Relaxed structures: R-3m Bi3Se4(0001) on Fm-3m Cu(111)

7 cells of Bi3Se4(0001) on 21 of Cu(111), with [1-540] along [4-51]; the film is strained by +1.0% and +1.0% in the plane and −1.6% along its normal. The learned potential PET-MAD placed the film on the substrate, for up to three pairs of terminations. DFT then relaxed up to 6 Å on each side of the interface, with the rest of the substrate held and the rest of the film rigid, and the same atoms of each slab alone.

The interface (21 Bi, 126 Cu and 28 Se atoms), relaxed in r2SCAN+rVV10:
175
Lattice="-3.7859 10.929 0 -7.5718 -8.7432 0 0 0 35.84" pbc="T T F"
Cu -7.571 -5.834 6.72
Cu -8.833 -3.648 6.72
Cu -6.309 -3.648 6.72
Cu -3.785 -3.648 6.72
Cu -7.571 -1.462 6.72
Cu -5.047 -1.462 6.72
Cu -2.523 -1.462 6.72
Cu -8.833 0.724 6.72
Cu -6.309 0.724 6.72
Cu -3.785 0.724 6.72
Cu -1.261 0.724 6.72
Cu -10.095 2.91 6.72
Cu -7.571 2.91 6.72
Cu -5.047 2.91 6.72
Cu -2.523 2.909 6.72
Cu -8.833 5.095 6.72
Cu -6.309 5.095 6.72
Cu -3.785 5.095 6.72
Cu -5.047 7.281 6.72
Cu -2.523 7.281 6.72
Cu -3.785 9.467 6.72
Cu -7.572 -7.291 8.748
Cu -6.31 -5.106 8.748
Cu -7.572 -2.92 8.748
Cu -5.048 -2.92 8.748
Cu -8.834 -0.734 8.748
Cu -6.31 -0.734 8.748
Cu -3.786 -0.734 8.748
Cu -1.262 -0.734 8.748
Cu -10.096 1.452 8.748
Cu -7.572 1.452 8.748
Cu -5.048 1.452 8.748
Cu -2.524 1.452 8.748
Cu -8.834 3.638 8.748
Cu -6.31 3.638 8.748
Cu -3.786 3.638 8.748
Cu -1.262 3.638 8.748
Cu -7.572 5.824 8.748
Cu -5.048 5.824 8.748
Cu -2.524 5.824 8.748
Cu -6.31 8.009 8.748
Cu -3.786 8.009 8.748
Cu -6.305 -6.555 10.78
Cu -7.567 -4.369 10.78
Cu -5.043 -4.369 10.78
Cu -8.829 -2.184 10.78
Cu -6.305 -2.184 10.78
Cu -3.781 -2.184 10.78
Cu -10.091 0.002 10.78
Cu -7.567 0.002 10.78
Cu -5.043 0.002 10.78
Cu -2.519 0.002 10.78
Cu -11.353 2.188 10.78
Cu -8.829 2.188 10.78
Cu -6.305 2.188 10.78
Cu -3.781 2.188 10.78
Cu -1.257 2.188 10.78
Cu -7.567 4.374 10.78
Cu -5.043 4.374 10.78
Cu -2.519 4.374 10.78
Cu -6.305 6.559 10.78
Cu -3.781 6.56 10.78
Cu -5.043 8.745 10.78
Cu -7.575 -5.82 12.838
Cu -5.047 -5.825 12.828
Cu -8.831 -3.641 12.836
Cu -6.303 -3.642 12.834
Cu -3.783 -3.639 12.831
Cu -10.091 -1.453 12.832
Cu -7.571 -1.451 12.821
Cu -5.048 -1.45 12.829
Cu -2.521 -1.443 12.836
Cu -8.837 0.741 12.84
Cu -6.313 0.74 12.828
Cu -3.793 0.736 12.838
Cu -1.262 0.74 12.829
Cu -10.092 2.927 12.845
Cu -7.574 2.922 12.843
Cu -5.045 2.926 12.837
Cu -2.523 2.922 12.843
Cu -6.31 5.105 12.824
Cu -3.786 5.105 12.835
Cu -5.041 7.298 12.823
Cu -3.784 9.485 12.826
Cu -7.568 -7.283 14.886
Cu -8.826 -5.093 14.908
Cu -6.304 -5.105 14.894
Cu -7.542 -2.902 14.863
Cu -5.017 -2.902 14.893
Cu -2.515 -2.899 14.873
Cu -8.807 -0.719 14.87
Cu -6.303 -0.71 14.866
Cu -3.787 -0.737 14.898
Cu -1.243 -0.719 14.882
Cu -2.519 1.445 14.88
Cu -10.088 1.467 14.895
Cu -7.558 1.469 14.904
Cu -5.054 1.479 14.888
Cu -8.83 3.665 14.911
Cu -6.309 3.657 14.886
Cu -3.767 3.653 14.901
Cu -7.57 5.824 14.874
Cu -5.054 5.841 14.858
Cu -2.508 5.823 14.883
Cu -3.766 8.031 14.87
Cu -7.564 -4.353 16.905
Cu -5.039 -4.373 16.912
Cu -8.818 -2.176 16.869
Cu -6.276 -2.139 16.889
Cu -10.055 0.02 16.916
Cu -5.035 0.031 16.909
Cu -2.48 -0.022 16.918
Cu -11.349 2.176 16.948
Cu -8.824 2.205 16.91
Cu -3.751 2.209 16.899
Cu -1.243 2.197 16.902
Cu -5.025 4.381 16.88
Cu -6.328 6.557 16.882
Cu -3.749 6.552 16.851
Cu -4.998 8.752 16.918
Cu -6.298 -6.554 16.965
Cu -7.53 0.019 16.954
Cu -6.312 2.215 16.969
Cu -7.57 4.408 16.967
Cu -2.498 4.382 16.996
Cu -3.751 -2.184 17.064
Se -6.693 -3.554 19.025
Se -3.677 1.052 19.015
Se -4.77 6.878 18.97
Se -7.138 -7.5 19.071
Se -8.963 -0.116 19.103
Se -6.815 3.346 19.096
Bi -6.023 -0.713 19.304
Bi -3.884 -4.131 19.373
Bi -2.192 -1.456 19.385
Se -2.492 4.385 19.477
Bi -8.909 2.295 20.695
Bi -4.569 2.977 20.849
Bi -7.848 -5.388 20.872
Bi -2.769 6.866 20.929
Se -8.085 -2.821 22.679
Se -6.53 1.313 22.66
Se -2.225 1.903 22.671
Se -9.192 4.68 22.668
Se -4.888 5.4 22.676
Se -3.254 9.397 22.667
Se -3.832 -2.144 22.779
Bi -7.415 -7.758 24.246
Bi -5.792 -3.699 24.246
Bi -8.497 -0.264 24.246
Bi -4.17 0.361 24.246
Bi -6.874 3.796 24.246
Bi -2.547 4.42 24.246
Bi -5.252 7.855 24.246
Se -7.777 -5.261 25.849
Se -6.154 -1.201 25.849
Se -1.828 -0.577 25.849
Se -8.859 2.234 25.849
Se -4.532 2.858 25.849
Se -7.236 6.293 25.849
Se -2.909 6.917 25.849
Bi -5.428 -6.197 27.809
Bi -8.133 -2.762 27.809
Bi -3.806 -2.137 27.809
Bi -6.51 1.298 27.809
Bi -2.183 1.922 27.809
Bi -4.888 5.357 27.809
Bi -3.265 9.416 27.809
Se -7.415 -7.759 29.171
Se -5.793 -3.7 29.171
Se -8.497 -0.265 29.171
Se -4.17 0.36 29.171
Se -6.874 3.794 29.171
Se -2.548 4.419 29.171
Se -5.252 7.854 29.171

The strained slab of R-3m Bi3Se4(0001) alone (21 Bi and 28 Se atoms), relaxed in r2SCAN+rVV10:
49
Lattice="-3.7859 10.929 0 -7.5718 -8.7432 0 0 0 23.04" pbc="T T F"
Se -7.364 -7.767 6.624
Se -5.741 -3.708 6.624
Se -8.446 -0.273 6.624
Se -4.119 0.352 6.624
Se -6.823 3.787 6.624
Se -2.496 4.411 6.624
Se -5.2 7.846 6.624
Bi -7.749 -5.269 7.969
Bi -6.127 -1.21 7.969
Bi -1.8 -0.585 7.969
Bi -8.831 2.225 7.969
Bi -4.504 2.85 7.969
Bi -7.209 6.284 7.969
Bi -2.882 6.909 7.969
Se -8.08 -2.774 9.923
Se -3.753 -2.15 9.923
Se -10.784 0.661 9.923
Se -6.457 1.285 9.923
Se -2.131 1.91 9.923
Se -9.162 4.72 9.923
Se -4.835 5.344 9.923
Bi -7.373 -7.773 11.519
Bi -5.75 -3.714 11.519
Bi -8.455 -0.279 11.519
Bi -4.128 0.345 11.519
Bi -6.832 3.78 11.519
Bi -2.505 4.405 11.519
Bi -5.21 7.839 11.519
Se -7.735 -5.276 13.122
Se -6.113 -1.217 13.122
Se -1.786 -0.592 13.122
Se -8.817 2.218 13.122
Se -4.49 2.843 13.122
Se -7.194 6.277 13.122
Se -2.868 6.902 13.122
Bi -5.387 -6.212 15.082
Bi -8.091 -2.777 15.082
Bi -3.764 -2.153 15.082
Bi -10.795 0.658 15.082
Bi -6.468 1.282 15.082
Bi -2.141 1.907 15.082
Bi -4.846 5.341 15.082
Se -7.373 -7.775 16.443
Se -5.751 -3.715 16.443
Se -8.455 -0.28 16.443
Se -4.128 0.344 16.443
Se -6.832 3.779 16.443
Se -2.506 4.403 16.443
Se -5.21 7.838 16.443
